Relaxed crystal structures

CaCd2 (Fd-3m), relaxed in r2SCAN:
{"group": "Fd-3m", "origin": 2, "cell": {"a": 8.441}, "sites": [["Ca", "8a", 0.125, 0.125, 0.125], ["Cd", "16d", 0.5, 0.5, 0.5]]}

BaAl2 (Fd-3m), relaxed in BEEF-vdW:
{"group": "Fd-3m", "origin": 2, "cell": {"a": 8.508}, "sites": [["Ba", "8a", 0.125, 0.125, 0.125], ["Al", "16d", 0.5, 0.5, 0.5]]}

LiZn2 (Fd-3m), relaxed in r2SCAN:
{"group": "Fd-3m", "origin": 2, "cell": {"a": 7.166}, "sites": [["Li", "8a", 0.125, 0.125, 0.125], ["Zn", "16d", 0.5, 0.5, 0.5]]}

CaAl2 (Fd-3m), relaxed in PBEsol:
{"group": "Fd-3m", "origin": 2, "cell": {"a": 7.942}, "sites": [["Ca", "8a", 0.125, 0.125, 0.125], ["Al", "16d", 0.5, 0.5, 0.5]]}

MgZn2 (Fd-3m), relaxed in PBEsol:
{"group": "Fd-3m", "origin": 2, "cell": {"a": 7.26}, "sites": [["Mg", "8a", 0.125, 0.125, 0.125], ["Zn", "16d", 0.5, 0.5, 0.5]]}
